Relaxed surfaces of PdPtSe2 (P42/m)

Miller indices refer to the conventional cell with roughly a = 6.8 Å, c = 7.0 Å. A slab's termination, or an adsorbate's site, needn't be the most stable one. Unless it was free, the lattice is the bulk crystal's, which may come from another functional.

A (001) slab (16 Pd, 16 Pt and 32 Se atoms), relaxed in r2SCAN:
64
Lattice="6.7787 0 0 0 13.5575 0 0 0 28.1589" pbc="T T F"
Se 6.196 11.279 7.51
Pt 1.495 10.892 8.597
Pd 4.746 12.867 8.565
Se 4.767 1.733 8.747
Se 4.597 7.755 8.651
Se 1.636 2.729 8.783
Pt 4.625 10.144 8.822
Se 5.237 4.657 8.945
Se 1.937 5.214 8.877
Se 2.219 13.069 8.944
Se 1.367 8.512 8.98
Pd 6.659 6.579 9.178
Pd 0.107 0.833 9.334
Pd 6.704 3.432 10.516
Pt 3.2 2.08 10.597
Pt 3.18 8.294 10.608
Pd 6.591 9.74 10.576
Pt 3.354 11.606 10.607
Pt 3.533 5.025 10.684
Se 5.361 11.3 12.041
Se 1.242 2.104 12.132
Se 5.423 4.661 12.221
Se 1.317 8.795 12.205
Pd 6.669 13.495 12.179
Se 4.608 1.32 12.45
Pd 6.751 6.731 12.357
Se 1.964 12.199 12.479
Se 2.036 5.424 12.558
Se 4.669 8.015 12.551
Pd 3.314 13.519 14.009
Pt 4.984 3.136 14.095
Pt 1.665 3.553 14.094
Pd 3.314 6.74 14.149
Pt 4.984 9.914 14.064
Pt 1.665 10.332 14.065
Se 4.669 1.236 15.608
Se 2.036 12.203 15.601
Se 1.964 5.42 15.68
Se 4.608 8.099 15.709
Pd 6.751 13.51 15.802
Se 5.423 11.44 15.938
Se 1.317 2.016 15.954
Pd 6.669 6.716 15.98
Se 1.242 8.883 16.026
Se 5.361 4.521 16.118
Pt 3.533 11.804 17.475
Pt 3.18 1.515 17.551
Pd 6.591 2.961 17.583
Pt 3.354 4.827 17.551
Pt 3.2 8.859 17.562
Pd 6.704 10.21 17.643
Pd 0.107 7.612 18.825
Pd 6.659 13.358 18.981
Se 1.367 1.733 19.179
Se 2.219 6.29 19.215
Se 5.237 11.435 19.214
Pt 4.625 3.365 19.337
Se 1.937 11.993 19.282
Se 4.767 8.512 19.412
Se 1.636 9.508 19.376
Se 4.597 0.976 19.508
Pt 1.495 4.113 19.562
Pd 4.746 6.089 19.594
Se 6.196 4.5 20.649

A (001) slab (16 Pd, 16 Pt and 32 Se atoms), relaxed in r2SCAN with the first 22 atoms held:
64
Lattice="6.7787 0 0 0 13.5575 0 0 0 28.0083" pbc="T T F"
Pt 3.191 1.775 12.345
Pd 0 3.389 12.345
Pt 3.588 5.004 12.345
Pt 3.191 8.553 12.345
Pd 0 10.168 12.345
Pt 3.588 11.783 12.345
Se 1.329 2.088 13.929
Se 5.45 4.691 13.929
Se 1.329 8.866 13.929
Se 5.45 11.47 13.929
Pd 0 0 14.079
Pd 0 6.779 14.079
Se 4.691 1.329 14.23
Se 2.088 5.45 14.23
Se 4.691 8.108 14.23
Se 2.088 12.228 14.23
Pd 3.389 0 15.814
Pt 5.004 3.191 15.814
Pt 1.775 3.588 15.814
Pd 3.389 6.779 15.814
Pt 5.004 9.969 15.814
Pt 1.775 10.367 15.814
Se 4.988 1.263 7.272
Se 1.628 5.661 7.346
Se 4.988 8.042 7.272
Se 1.628 12.44 7.346
Pd 0.421 0.86 8.09
Pd 0.421 7.639 8.09
Pd 3.351 0.03 8.795
Pd 3.351 6.808 8.795
Pt 5.481 2.915 8.973
Pt 1.383 3.826 8.958
Pt 5.481 9.694 8.973
Pt 1.383 10.605 8.958
Se 4.658 1.209 10.498
Se 2.104 5.545 10.486
Se 4.658 7.988 10.498
Se 2.104 12.324 10.486
Se 5.437 4.671 10.734
Se 5.437 11.45 10.734
Se 1.351 2.113 10.752
Pd 0 6.767 10.75
Se 1.351 8.892 10.752
Pd 0 13.546 10.75
Se 4.72 1.321 17.365
Se 2.066 5.466 17.419
Se 4.72 8.1 17.365
Se 2.066 12.244 17.419
Pd 0.017 0.038 17.476
Pd 0.017 6.816 17.476
Se 5.392 4.804 17.608
Se 5.392 11.582 17.608
Se 1.383 2.056 17.731
Se 1.383 8.834 17.731
Pt 3.37 2.074 19.195
Pd 0.234 3.884 19.157
Pt 3.555 4.755 19.238
Pt 3.37 8.852 19.195
Pd 0.234 10.663 19.157
Pt 3.555 11.534 19.238
Se 5.088 3.292 20.532
Se 5.088 10.071 20.532
Se 2.033 3.506 20.758
Se 2.033 10.284 20.758

A (100) slab (16 Pd, 16 Pt and 32 Se atoms), relaxed in r2SCAN with the first 26 atoms held:
64
Lattice="6.7787 0 0 0 13.8789 0 0 0 27.8375" pbc="T T F"
Se 1.329 1.885 11.831
Se 1.329 5.054 11.831
Se 1.329 8.825 11.831
Se 1.329 11.993 11.831
Pt 3.191 3.47 12.144
Pt 3.191 10.409 12.144
Se 4.691 1.584 12.59
Se 4.691 5.355 12.59
Se 4.691 8.524 12.59
Se 4.691 12.295 12.59
Pd 3.389 0 13.919
Pd 0 1.735 13.919
Pd 0 5.205 13.919
Pd 3.389 6.939 13.919
Pd 0 8.674 13.919
Pd 0 12.144 13.919
Se 2.088 1.584 15.248
Se 2.088 5.355 15.248
Se 2.088 8.524 15.248
Se 2.088 12.295 15.248
Pt 3.588 3.47 15.693
Pt 3.588 10.409 15.693
Se 5.45 1.885 16.006
Se 5.45 5.054 16.006
Se 5.45 8.825 16.006
Se 5.45 11.993 16.006
Pd 0.864 3.568 8.2
Pd 0.865 10.31 8.201
Se 2.34 5.482 8.342
Se 2.342 8.396 8.342
Se 2.127 1.508 8.388
Se 2.127 12.37 8.388
Pd 0.16 6.941 8.483
Pt 3.531 3.368 8.846
Pt 3.531 10.51 8.846
Se 5.46 1.853 9.157
Se 5.426 5.033 9.167
Se 5.426 8.845 9.168
Se 5.46 12.026 9.156
Pt 1.831 0 10.288
Pt 2.062 6.939 10.352
Pd 6.643 3.46 10.647
Pd 6.643 10.419 10.647
Pt 4.98 0 10.711
Pt 4.937 6.939 10.71
Pt 1.819 0 17.067
Pt 1.747 6.939 17.093
Pd 6.725 3.473 17.393
Pd 6.725 10.406 17.393
Pt 4.853 0 17.507
Pt 5.024 6.939 17.515
Se 1.351 1.856 18.661
Se 1.327 5.132 18.724
Se 1.327 8.747 18.724
Se 1.351 12.023 18.661
Pt 3.198 3.525 18.811
Pt 3.198 10.354 18.811
Se 4.583 1.567 19.44
Se 4.679 5.35 19.367
Se 4.678 8.529 19.367
Se 4.583 12.311 19.44
Pd 6.677 0 19.527
Pd 2.899 6.939 19.726
Pd 2.759 0 19.813

A (121) slab (16 Pd, 16 Pt and 32 Se atoms), relaxed in r2SCAN:
64
Lattice="9.7009 0 0 0.2273 11.8324 0 0 0 24.9269" pbc="T T F"
Se 5.272 8.53 7.22
Se 9.411 2.848 7.395
Se 2.75 10.742 7.825
Pd 1.255 1.038 7.933
Pt 3.657 7.039 8.139
Se 7.221 5.503 8.154
Pd 7.306 2.012 8.271
Pd 7.433 7.979 8.261
Se 7.635 10.465 8.408
Pt 5.155 10.657 8.401
Pt 9.625 5.047 8.47
Se 2.348 4.991 8.647
Pt 1.578 8.941 8.913
Se 5.217 1.121 9.237
Pd 3.635 2.986 9.165
Se 9.505 7.32 9.389
Se 0.353 0.663 10.087
Se 4.725 6.922 10.221
Pd 6.255 5.03 10.369
Se 7.535 2.929 10.474
Pt 8.608 10.815 10.633
Pt 0.201 2.911 11.02
Pd 2.643 5.973 10.983
Pt 4.937 9.181 11.041
Se 2.502 9.507 11.025
Pd 2.46 0.092 11.139
Se 2.617 2.512 11.296
Pt 6.23 1.109 11.487
Pd 8.681 7.005 11.723
Se 7.297 9.058 11.654
Se 0.565 5.129 11.989
Se 4.785 11.329 12.231
Se 5.37 4.569 12.696
Se 9.591 10.769 12.938
Pd 1.474 8.893 13.204
Se 2.858 6.84 13.273
Pt 3.698 2.956 13.44
Se 7.311 1.554 13.631
Pd 7.468 3.973 13.788
Pt 0.027 1.154 13.907
Se 7.653 6.39 13.902
Pt 5.218 6.716 13.886
Pd 7.512 9.925 13.944
Pt 1.548 5.083 14.294
Se 2.393 1.137 14.453
Pd 3.9 10.868 14.558
Se 5.431 8.976 14.706
Se 9.576 3.403 14.839
Se 0.65 8.578 15.538
Se 4.712 2.945 15.69
Pd 6.293 1.079 15.761
Pt 8.577 6.957 16.014
Se 7.808 10.907 16.28
Pt 5.001 5.24 16.526
Se 2.52 5.433 16.519
Pt 0.531 10.851 16.457
Pd 2.622 2.054 16.656
Pd 2.722 7.918 16.666
Pt 6.498 8.859 16.788
Se 2.934 10.395 16.773
Pd 8.673 3.027 16.994
Se 7.405 5.156 17.102
Se 0.517 1.217 17.532
Se 4.884 7.368 17.706

A (110) slab (12 Pd, 12 Pt and 24 Se atoms), relaxed in r2SCAN with the first 22 atoms held:
48
Lattice="6.9394 0 0 0 9.5866 0 0 0 28.6599" pbc="T T F"
Se 1.584 0.536 11.914
Se 5.355 0.536 11.914
Pd 0 2.397 11.933
Pd 3.47 7.19 11.933
Se 1.584 4.257 11.953
Se 5.355 4.257 11.953
Pt 0 5.795 13.048
Pt 3.47 3.511 13.329
Se 1.885 7.171 13.793
Se 5.054 7.171 13.793
Pd 1.735 0 14.33
Pd 5.205 0 14.33
Se 1.885 2.416 14.866
Se 5.054 2.416 14.866
Pt 3.47 6.075 15.331
Pt 0 3.792 15.612
Pd 3.47 2.397 16.727
Se 1.584 5.33 16.707
Se 5.355 5.33 16.707
Pd 0 7.19 16.727
Se 1.584 9.05 16.746
Se 5.355 9.05 16.746
Se 1.785 9.242 7.096
Se 5.155 9.242 7.096
Pd 3.47 1.389 7.503
Pt 0 0.828 8.35
Pt 3.47 8.146 8.524
Se 1.809 2.372 9.015
Se 5.13 2.372 9.015
Pd 1.584 4.765 9.605
Pd 5.355 4.765 9.605
Se 1.843 7.154 10.059
Se 5.097 7.154 10.059
Pt 3.47 1.349 10.565
Pt 0 8.589 10.785
Pt 0 1.029 17.753
Pt 3.47 8.302 18.233
Se 1.814 2.453 18.627
Se 5.125 2.453 18.627
Pd 1.555 4.885 19.055
Pd 5.385 4.885 19.055
Se 1.873 7.172 19.746
Se 5.067 7.172 19.746
Pt 3.47 1.248 20.05
Pt 0 8.591 20.343
Pd 0 2.007 20.461
Se 1.627 0.531 21.477
Se 5.312 0.531 21.477

A (120) slab (16 Pd, 16 Pt and 32 Se atoms), relaxed in r2SCAN with the first 28 atoms held:
64
Lattice="6.9394 0 0 0 15.1577 0 0 0 25.8618" pbc="T T F"
Se 1.584 14.588 10.888
Se 5.355 14.588 10.888
Pd 3.47 4.547 11.143
Pt 3.47 8.123 11.126
Pd 1.735 12.126 11.143
Pd 5.205 12.126 11.143
Pt 3.47 0.971 11.16
Se 1.584 9.664 11.398
Se 5.355 9.664 11.398
Se 1.885 2.776 11.713
Se 5.054 2.776 11.713
Pt 0 6.046 12.114
Pd 0 0 12.659
Pt 0 9.112 13.203
Se 1.885 12.381 13.605
Se 5.054 12.381 13.605
Se 1.584 5.493 13.919
Se 5.355 5.493 13.919
Pd 1.735 3.032 14.174
Pd 5.205 3.032 14.174
Pt 3.47 7.034 14.192
Pd 3.47 10.61 14.174
Pt 3.47 14.186 14.157
Se 1.584 0.57 14.43
Se 5.355 0.57 14.43
Se 1.885 8.84 14.744
Se 5.054 8.84 14.744
Pt 0 12.109 15.146
Se 1.811 0.252 7.422
Se 5.128 0.252 7.422
Se 1.651 8.312 7.824
Se 5.288 8.312 7.824
Pt 0 12.855 7.873
Pd 3.47 13.621 8.001
Pt 3.47 1.918 8.24
Se 1.63 3.513 8.317
Se 5.309 3.513 8.317
Pd 1.934 5.949 8.337
Pd 5.006 5.949 8.337
Pt 3.47 9.825 8.274
Se 1.951 11.824 8.71
Se 4.988 11.824 8.71
Pt 0 0.062 9.102
Pd 0 9.001 9.549
Pt 0 2.932 10.073
Se 1.903 6.32 10.672
Se 5.036 6.32 10.672
Pd 0 6.115 15.776
Pt 0 0.048 16.253
Se 1.992 3.337 16.603
Se 4.948 3.337 16.603
Se 1.643 11.612 16.954
Se 5.296 11.612 16.954
Pt 3.47 5.303 17.061
Pd 1.857 9.134 17.109
Pd 5.083 9.134 17.109
Pt 3.47 13.229 17.143
Pd 3.47 1.568 17.401
Pt 0 2.477 17.442
Se 1.635 6.785 17.517
Se 5.304 6.785 17.517
Se 1.786 14.843 17.962
Se 5.153 14.843 17.962
Pd 0 13.006 18.093
